Relaxed surfaces of Y4As3Se (I4/mmm)

Miller indices refer to the conventional cell with roughly a = 5.8 Å, c = 11.6 Å. A slab's termination, or an adsorbate's site, needn't be the most stable one. Unless it was free, the lattice is the bulk crystal's, which may come from another functional.

A (001) slab (9 As, 3 Se and 12 Y atoms), relaxed in r2SCAN+rVV10 with the first 8 atoms held:
24
Lattice="5.7852 0 0 0 5.7852 0 0 0 29.8107" pbc="T T F"
Se 0 0 13.434
Y 2.893 0 13.434
Y 0 2.893 13.434
As 2.893 2.893 13.434
As 2.893 0 16.326
As 0 2.893 16.326
Y 2.893 2.893 16.274
Y 0 0 16.377
As 0 0 7.506
Se 2.893 2.893 7.56
Y 2.893 0 7.801
Y 0 2.893 7.801
Y 0 0 10.491
As 2.893 0 10.554
As 0 2.893 10.554
Y 2.893 2.893 10.595
As 0 0 19.216
Y 2.893 0 19.216
Y 0 2.893 19.216
Se 2.893 2.893 19.216
Y 0 0 22.003
Y 2.893 2.893 22.049
As 2.893 0 22.167
As 0 2.893 22.167

A (301) slab (36 As, 12 Se and 48 Y atoms), relaxed in r2SCAN+rVV10:
96
Lattice="5.7852 0 0 0 35.1815 0 0 0 26.7129" pbc="T T F"
Se 2.893 0.616 7.499
Y 0 0.787 7.814
As 0 3.466 8.025
As 2.893 21.09 7.954
Y 0 21.217 8.193
Y 2.893 3.44 8.278
As 2.893 6.249 8.518
As 0 23.919 8.532
Y 0 6.261 8.7
Y 2.893 23.851 8.669
As 0 9.102 8.978
As 2.893 26.722 8.984
Y 2.893 8.989 9.218
Y 0 26.634 9.231
Se 2.893 11.9 9.467
Se 0 29.519 9.511
Y 0 11.857 9.725
Y 2.893 29.465 9.768
As 0 14.708 9.947
As 2.893 32.296 9.981
Y 2.893 14.726 10.203
Y 0 32.285 10.265
As 2.893 17.516 10.441
Y 2.893 35.143 10.385
As 0 35.154 10.452
Y 0 17.47 10.617
Y 2.893 20.332 10.768
As 0 20.406 10.875
Y 0 2.833 10.962
As 2.893 2.854 10.984
Y 2.893 5.721 11.441
Y 0 23.314 11.426
Se 2.893 23.297 11.423
Se 0 5.72 11.454
Y 0 8.606 11.929
Y 2.893 26.208 11.934
As 2.893 8.557 11.957
As 0 26.154 11.963
Y 2.893 11.404 12.417
As 0 11.401 12.452
Y 0 29.008 12.461
As 2.893 29.005 12.489
Y 0 14.207 12.893
As 2.893 14.249 12.934
Y 2.893 31.813 12.935
As 0 31.855 13.012
Se 2.893 34.724 13.303
Se 0 17.097 13.41
Y 2.893 17.102 13.36
Y 0 34.719 13.353
As 2.893 19.966 13.701
As 0 2.39 13.779
Y 2.893 2.432 13.82
Y 0 20.008 13.778
As 0 22.816 14.224
Y 0 5.236 14.296
As 2.893 5.238 14.261
Y 2.893 22.813 14.252
As 2.893 25.667 14.75
Y 2.893 8.033 14.784
As 0 8.082 14.756
Y 0 25.613 14.779
Y 0 10.919 15.271
Se 2.893 10.92 15.259
Se 0 28.524 15.29
Y 2.893 28.507 15.287
As 0 13.786 15.729
Y 2.893 13.807 15.75
As 2.893 31.415 15.838
Y 0 31.489 15.945
Y 2.893 34.351 16.096
Y 0 16.678 16.328
As 2.893 16.667 16.26
As 0 34.305 16.272
Y 2.893 19.536 16.448
Y 0 1.913 16.51
As 0 19.525 16.732
As 2.893 1.931 16.766
Y 0 22.356 16.945
Y 2.893 4.783 16.988
Se 0 4.739 17.246
Se 2.893 22.302 17.202
Y 0 7.651 17.495
Y 2.893 25.187 17.482
As 2.893 7.538 17.735
As 0 25.099 17.729
Y 2.893 10.378 18.012
Y 0 27.97 18.044
As 0 10.391 18.194
As 2.893 27.902 18.181
Y 0 13.2 18.435
Y 2.893 30.604 18.52
As 2.893 13.174 18.688
As 0 30.731 18.758
Y 2.893 15.853 18.899
Se 0 16.023 19.214

A (301) slab (18 As, 6 Se and 24 Y atoms), relaxed in r2SCAN+rVV10 with the first 20 atoms held:
48
Lattice="5.7852 0 0 -2.8926 17.5907 0 0 0 26.2373" pbc="T T F"
Y 0 10.934 10.979
Se 2.893 10.934 10.979
As 0 13.787 11.454
Y 2.893 13.838 11.463
Y 0 16.639 11.93
As 2.893 16.639 11.93
Y 0 1.851 12.397
As 2.893 1.901 12.405
Se 0 4.754 12.881
Y 2.893 4.754 12.881
As 2.893 7.606 13.356
Y 0 7.657 13.365
As 0 10.459 13.832
Y 2.893 10.459 13.832
Y 0 13.261 14.299
As 2.893 13.311 14.308
Se 0 16.164 14.783
Y 2.893 16.164 14.783
As 0 1.426 15.259
Y 2.893 1.476 15.267
As 2.893 8.701 7.541
Y 0 8.833 7.764
As 0 11.533 8.078
Y 2.893 11.467 8.214
As 2.893 14.339 8.501
Y 0 14.261 8.731
Se 0 17.153 8.97
Y 2.893 17.104 9.215
As 0 2.367 9.442
Y 2.893 2.392 9.691
As 2.893 5.179 9.97
Y 0 5.13 10.115
Y 2.893 7.981 10.365
As 0 8.049 10.459
Y 0 4.323 15.84
As 2.893 4.321 15.782
Y 2.893 7.181 16.073
As 0 7.171 16.322
Y 0 10.018 16.546
Se 2.893 9.977 16.792
Y 2.893 12.896 17.043
As 0 12.778 17.271
Y 0 15.621 17.53
As 2.893 15.635 17.711
Y 0 0.851 17.961
As 2.893 0.825 18.205
Y 2.893 3.501 18.42
Se 0 3.672 18.732

A (105) slab (30 As, 10 Se and 40 Y atoms), relaxed in r2SCAN+rVV10:
80
Lattice="5.7852 0 0 0 31.1531 0 0 0 26.0405" pbc="T T F"
Se 2.893 2.545 7.522
Y 0 2.444 7.866
As 0 9.049 8.089
As 2.893 24.597 8.081
Y 2.893 8.942 8.343
Y 0 24.485 8.334
As 2.893 15.445 8.596
As 0 31.018 8.643
Y 2.893 0.03 8.913
Y 0 15.442 8.915
As 2.893 6.384 9.215
As 0 21.933 9.24
Y 0 6.531 9.369
Y 2.893 22.03 9.363
Se 0 12.867 9.787
Se 2.893 28.48 9.751
Y 2.893 12.995 9.988
Y 0 28.556 10.004
As 0 3.762 10.276
Y 2.893 3.75 10.279
As 2.893 19.365 10.303
Y 0 19.43 10.511
Y 2.893 25.791 10.723
Y 0 10.177 10.767
As 2.893 10.216 10.812
As 0 25.786 10.799
Y 2.893 16.67 11.253
Y 0 1.046 11.392
As 0 16.668 11.394
As 2.893 1.08 11.452
Y 2.893 7.503 11.944
Se 0 7.536 12.006
Y 0 23.088 11.96
Se 2.893 23.117 11.967
Y 2.893 29.566 12.544
Y 0 13.991 12.553
As 2.893 14.008 12.559
As 0 29.568 12.579
As 2.893 4.803 12.944
Y 0 4.823 13.001
Y 2.893 20.42 13.039
As 0 20.441 13.096
As 0 11.235 13.481
Y 2.893 11.252 13.488
Y 0 26.831 13.496
As 2.893 26.829 13.462
Se 2.893 17.707 14.034
Se 0 2.127 14.073
Y 2.893 2.155 14.08
Y 0 17.74 14.096
As 2.893 8.575 14.646
As 0 24.163 14.589
Y 2.893 24.197 14.649
Y 0 8.573 14.788
As 0 15.028 15.229
As 2.893 30.611 15.242
Y 2.893 15.066 15.273
Y 0 30.605 15.317
Y 2.893 5.813 15.53
As 0 5.878 15.738
Y 0 21.493 15.762
As 2.893 21.481 15.765
Y 2.893 27.84 16.036
Y 0 12.248 16.053
Se 2.893 12.377 16.254
Se 0 27.916 16.29
Y 0 3.213 16.677
Y 2.893 18.712 16.672
As 2.893 3.311 16.801
As 0 18.859 16.825
Y 2.893 9.801 17.126
Y 0 25.214 17.127
As 0 9.799 17.445
As 2.893 25.378 17.397
Y 2.893 0.759 17.706
Y 0 16.301 17.698
As 0 0.646 17.96
As 2.893 16.194 17.952
Y 2.893 22.799 18.174
Se 0 22.699 18.519

A (101) slab (9 As, 3 Se and 12 Y atoms), relaxed in r2SCAN+rVV10 with the first 8 atoms held:
24
Lattice="5.7852 0 0 -2.8926 6.4668 0 0 0 29.529" pbc="T T F"
Y 0 5.217 12.847
As 2.893 5.172 12.824
Y 0 1.291 14.118
As 2.893 1.291 14.118
Y 2.893 3.832 15.388
As 0 3.878 15.411
Y 0 6.464 16.705
Se 2.893 6.464 16.705
As 0 1.361 7.58
Y 2.893 1.421 7.828
As 2.893 3.87 8.948
Y 0 3.772 9.028
Y 2.893 6.409 10.134
As 0 6.438 10.201
Se 0 2.57 11.552
Y 2.893 2.586 11.574
Y 0 2.629 17.982
As 2.893 2.597 17.963
As 0 5.195 19.321
Y 2.893 5.169 19.335
Y 2.893 1.367 20.415
As 0 1.242 20.641
Y 0 3.722 21.629
Se 2.893 3.795 21.981
